Relaxed structures: Aea2 Si2CN4(100) on I-42d CuInTe2(110)

3 cells of Si2CN4(100) on 2 of CuInTe2(110), with [011] along [1-11]; the film is strained by +4.8% and +2.9% in the plane and −2.4% along its normal. The learned potential PET-MAD placed the film on the substrate, for up to three pairs of terminations. DFT then relaxed up to 6 Å on each side of the interface, with the rest of the substrate held and the rest of the film rigid, and the same atoms of each slab alone.

The interface (21 C, 22 Cu, 22 In, 84 N, 42 Si and 44 Te atoms), relaxed in r2SCAN+rVV10:
235
Lattice="7.5997 0 0 2.5454 14.3344 0 0 0 56" pbc="T T F"
Te 2.293 6.181 7.302
Te 7.366 13.348 7.302
Te 7.584 2.795 7.412
Te 5.057 9.963 7.412
In 7.072 0.182 8.236
Cu 2.158 3.858 8.222
In 4.545 7.349 8.236
Cu 7.23 11.025 8.222
Te 3.759 2.514 9.63
Cu 1.48 7.069 9.566
Te 8.832 9.681 9.63
Cu 6.552 14.236 9.566
In 6.33 3.646 9.761
In 3.803 10.814 9.761
Te 6.535 6.421 9.931
Te 4.008 13.589 9.931
Te 2.629 6.36 11.781
Te 7.701 13.527 11.781
In 2.54 3.551 11.936
Cu 5.075 7.165 11.918
In 7.613 10.718 11.936
Cu 2.548 14.332 11.918
Te 7.515 2.565 12.085
Te 4.988 9.732 12.085
Te 6.252 6.149 13.979
Te 3.724 13.316 13.979
In 3.8 0 14.13
Cu 6.336 3.584 14.13
In 1.273 7.167 14.13
Cu 3.809 10.751 14.13
Te 3.889 2.81 14.28
Te 8.961 9.977 14.28
Te 7.689 2.81 16.174
Te 5.162 9.977 16.174
In 0 0 16.325
Cu 2.536 3.584 16.325
In 5.072 7.167 16.325
Cu 7.609 10.751 16.325
Te 2.452 6.149 16.475
Te 7.524 13.316 16.475
Te 3.715 2.565 18.37
Te 8.788 9.732 18.37
Cu 3.8 0 18.52
In 6.336 3.584 18.52
Cu 1.273 7.167 18.52
In 3.809 10.751 18.52
Te 6.425 6.394 18.67
Te 3.898 13.561 18.67
Te 2.625 6.394 20.565
Te 7.698 13.561 20.565
Cu 0 0 20.715
In 2.536 3.584 20.715
Cu 5.072 7.167 20.715
In 7.609 10.751 20.715
Te 7.515 2.565 20.865
Te 4.988 9.732 20.865
Te 6.252 6.149 22.76
Te 3.724 13.316 22.76
In 3.8 0 22.91
Cu 6.336 3.584 22.91
In 1.273 7.167 22.91
Cu 3.809 10.751 22.91
Te 3.889 2.81 23.06
Te 8.961 9.977 23.06
Te 7.727 2.728 24.832
Te 5.198 10.033 24.93
Cu 2.521 3.565 25.068
In 5.09 7.243 25.056
Cu 7.638 10.803 25.123
Te 2.514 6.115 25.201
In 10.119 14.26 25.156
Te 7.448 13.352 25.385
In 6.3 3.666 27.009
Te 3.717 2.543 27.094
Te 8.923 9.722 27.11
Cu 1.376 7.186 27.207
Te 6.54 6.432 27.303
In 3.975 10.645 27.389
Cu 3.625 0.014 27.492
Te 3.745 13.498 27.593
Cu 4.942 7.515 28.875
Cu 7.09 0.321 29.054
Te 2.74 6.362 29.218
Te 7.394 2.8 29.347
In 2.434 3.618 29.309
Te 5.185 9.838 29.72
In 8.147 9.842 29.784
Te 4.723 0.063 29.9
N 8.515 8.233 31.317
N 2.921 3.252 31.353
N 7.028 12.971 31.406
Si 2.111 7.042 31.609
Si 8.136 11.612 31.633
Si 4.032 2.018 31.774
N 3.611 7.593 32.241
N 9.648 12.218 32.194
N 5.542 2.552 32.342
C 3.219 12.498 32.307
C 6.71 2.897 32.425
C 4.793 7.815 32.404
N 4.388 12.779 32.449
N 7.869 3.212 32.523
Si 1.863 3.913 32.566
N 1.62 5.674 32.648
N 5.967 8.032 32.603
Si 7.558 8.703 32.648
Si 5.94 13.445 32.661
N 3.271 0.846 32.793
N 7.416 10.461 32.78
N 2.568 3.309 34.048
N 8.395 8.059 34.055
N 6.693 12.843 34.103
Si 8.61 6.31 34.199
Si 2.659 1.559 34.277
Si 6.859 11.105 34.296
N 7.105 5.588 34.593
N 1.132 0.894 34.674
N 5.35 10.433 34.744
C 7.599 0.471 34.781
C 5.963 5.218 34.756
C 4.215 10.013 34.815
N 6.48 0.017 34.889
N 4.835 4.807 34.926
N 3.095 9.56 34.897
Si 3.197 4.417 35.244
Si 9.062 9.171 35.231
Si 7.388 13.961 35.244
N 3.9 1.106 35.413
N 2.233 5.887 35.383
N 8.123 10.654 35.411
N 3.064 3.495 36.727
N 8.979 8.274 36.727
N 7.294 13.052 36.727
Si 4.019 2.012 36.894
Si 2.334 6.79 36.894
Si 8.249 11.568 36.894
N 5.687 2.288 37.234
N 4.002 7.066 37.234
N 2.317 11.845 37.234
C 6.766 2.825 37.389
C 5.081 7.603 37.389
C 3.397 12.381 37.389
N 7.86 3.335 37.532
N 6.175 8.114 37.532
N 4.49 12.892 37.532
Si 1.828 3.954 37.893
Si 7.743 8.732 37.893
Si 6.059 13.51 37.893
N 3.323 0.917 38.066
N 1.638 5.695 38.066
N 7.553 10.473 38.066
N 2.477 3.305 39.377
N 8.392 8.083 39.377
N 6.707 12.861 39.377
Si 2.672 1.564 39.549
Si 8.587 6.342 39.549
Si 6.902 11.12 39.549
N 1.1 0.949 39.906
N 7.015 5.727 39.906
N 5.33 10.505 39.906
C 7.607 0.441 40.048
C 5.922 5.22 40.048
C 4.237 9.998 40.048
N 4.841 4.683 40.208
N 3.156 9.461 40.208
N 9.071 14.239 40.208
Si 3.173 4.401 40.546
Si 9.088 9.179 40.546
Si 7.403 13.957 40.546
N 3.908 1.106 40.715
N 2.223 5.884 40.715
N 8.138 10.662 40.715
N 3.064 3.495 42.041
N 8.979 8.274 42.041
N 7.294 13.052 42.041
Si 4.019 2.012 42.208
Si 2.334 6.79 42.208
Si 8.249 11.568 42.208
N 5.687 2.288 42.548
N 4.002 7.066 42.548
N 2.317 11.845 42.548
C 6.766 2.825 42.703
C 5.081 7.603 42.703
C 3.397 12.381 42.703
N 7.86 3.335 42.845
N 6.175 8.114 42.845
N 4.49 12.892 42.845
Si 1.828 3.954 43.206
Si 7.743 8.732 43.206
Si 6.059 13.51 43.206
N 3.323 0.917 43.379
N 1.638 5.695 43.379
N 7.553 10.473 43.379
N 2.471 3.301 44.694
N 8.386 8.079 44.694
N 6.701 12.857 44.694
Si 2.66 1.555 44.857
Si 8.575 6.333 44.857
Si 6.89 11.111 44.857
N 1.116 0.85 45.207
N 7.031 5.628 45.207
N 5.346 10.406 45.207
C 7.584 0.456 45.389
C 5.899 5.234 45.389
C 4.215 10.013 45.389
N 6.465 0.024 45.578
N 4.781 4.802 45.578
N 3.096 9.58 45.578
Si 3.139 4.411 45.877
Si 9.054 9.189 45.877
Si 7.369 13.967 45.877
N 3.856 1.103 46.044
N 2.171 5.881 46.044
N 8.086 10.659 46.044
N 2.922 3.468 47.369
N 8.837 8.246 47.369
N 7.152 13.024 47.369
Si 3.819 1.957 47.617
Si 2.135 6.735 47.617
Si 8.05 11.513 47.617
N 5.462 2.475 47.926
N 3.777 7.253 47.926
N 9.692 12.031 47.926
C 6.601 2.823 48.018
C 4.916 7.601 48.018
C 3.231 12.379 48.018
N 7.793 3.112 48.093
Si 1.519 4.13 48.126
N 6.108 7.89 48.093
Si 7.434 8.909 48.126
N 4.424 12.668 48.093
Si 5.749 13.687 48.126
N 3.166 0.866 48.7
N 1.481 5.644 48.7
N 7.396 10.422 48.7

The strained slab of Aea2 Si2CN4(100) alone (21 C, 84 N and 42 Si atoms), relaxed in r2SCAN+rVV10:
147
Lattice="7.5997 0 0 2.5454 14.3344 0 0 0 30.72" pbc="T T F"
N 3.212 3.531 6.71
N 1.527 8.309 6.71
N 7.442 13.087 6.71
Si 4.152 2.332 7.255
N 5.817 2.382 7.263
Si 2.467 7.111 7.255
N 4.132 7.16 7.263
N 2.447 11.938 7.262
Si 8.383 11.889 7.255
C 6.927 2.895 7.361
C 5.242 7.673 7.36
C 3.558 12.452 7.36
N 8.031 3.345 7.464
N 6.346 8.123 7.464
N 4.662 12.902 7.464
Si 2.025 3.979 7.79
Si 7.94 8.757 7.791
Si 6.255 13.535 7.791
N 3.47 0.948 8.035
N 1.786 5.726 8.035
N 7.701 10.504 8.035
N 2.517 3.294 9.366
N 8.432 8.072 9.366
N 6.747 12.851 9.366
Si 2.691 1.543 9.518
Si 8.606 6.321 9.518
Si 6.921 11.099 9.518
N 1.164 0.813 9.805
N 7.079 5.591 9.805
N 5.394 10.37 9.805
C 7.627 0.43 10.001
C 5.942 5.208 10.001
C 4.258 9.986 10.001
N 6.505 0.007 10.191
N 4.82 4.785 10.191
N 3.136 9.563 10.191
Si 3.171 4.397 10.541
Si 9.086 9.175 10.541
Si 7.402 13.953 10.541
N 3.898 1.093 10.711
N 2.213 5.871 10.711
N 8.128 10.649 10.711
N 3.064 3.489 12.03
N 8.979 8.267 12.03
N 7.294 13.045 12.03
Si 4.018 2.006 12.197
Si 2.333 6.784 12.197
Si 8.248 11.562 12.197
N 5.686 2.282 12.537
N 4.002 7.06 12.537
N 2.317 11.838 12.537
C 6.766 2.818 12.692
C 5.081 7.597 12.692
C 3.396 12.375 12.692
N 7.859 3.329 12.834
N 6.175 8.107 12.834
N 4.49 12.885 12.834
Si 1.828 3.947 13.195
Si 7.743 8.725 13.195
Si 6.058 13.504 13.195
N 3.323 0.911 13.368
N 1.638 5.689 13.368
N 7.553 10.467 13.368
N 2.477 3.298 14.68
N 8.392 8.076 14.68
N 6.707 12.854 14.68
Si 2.671 1.557 14.852
Si 8.586 6.335 14.852
Si 6.902 11.114 14.852
N 1.099 0.943 15.209
N 7.014 5.721 15.209
N 5.329 10.499 15.209
C 7.606 0.435 15.351
C 5.922 5.213 15.351
C 4.237 9.991 15.351
N 4.84 4.677 15.511
N 3.155 9.455 15.511
N 9.07 14.233 15.511
Si 3.173 4.394 15.849
Si 9.088 9.172 15.849
Si 7.403 13.95 15.849
N 3.908 1.1 16.017
N 2.223 5.878 16.017
N 8.138 10.656 16.017
N 3.064 3.489 17.343
N 8.979 8.267 17.343
N 7.294 13.045 17.343
Si 4.018 2.006 17.51
Si 2.333 6.784 17.51
Si 8.248 11.562 17.51
N 5.686 2.282 17.85
N 4.002 7.06 17.85
N 2.317 11.838 17.85
C 6.766 2.818 18.006
C 5.081 7.597 18.006
C 3.396 12.375 18.006
N 7.859 3.329 18.148
N 6.175 8.107 18.148
N 4.49 12.885 18.148
Si 1.828 3.947 18.509
Si 7.743 8.725 18.509
Si 6.058 13.504 18.509
N 3.323 0.911 18.682
N 1.638 5.689 18.682
N 7.553 10.467 18.682
N 2.471 3.294 19.996
N 8.386 8.072 19.996
N 6.701 12.85 19.996
Si 2.659 1.549 20.16
Si 8.574 6.327 20.16
Si 6.89 11.105 20.16
N 1.116 0.844 20.51
N 7.031 5.622 20.51
N 5.346 10.4 20.51
C 7.584 0.45 20.691
C 5.899 5.228 20.691
C 4.214 10.006 20.691
N 6.465 0.017 20.88
N 4.78 4.795 20.88
N 3.095 9.574 20.88
Si 3.138 4.405 21.18
Si 9.053 9.183 21.18
Si 7.368 13.961 21.18
N 3.855 1.097 21.347
N 2.17 5.875 21.347
N 8.085 10.653 21.347
N 2.922 3.462 22.672
N 8.836 8.24 22.672
N 7.152 13.018 22.672
Si 3.819 1.951 22.92
Si 2.134 6.729 22.92
Si 8.049 11.507 22.92
N 5.462 2.468 23.229
N 3.777 7.247 23.229
N 9.692 12.025 23.229
C 6.6 2.817 23.321
C 4.915 7.595 23.321
C 3.231 12.373 23.321
N 7.793 3.105 23.395
Si 1.518 4.124 23.429
N 6.108 7.884 23.395
Si 7.433 8.902 23.429
N 4.423 12.662 23.395
Si 5.748 13.68 23.429
N 3.166 0.86 24.002
N 1.481 5.638 24.002
N 7.396 10.416 24.002
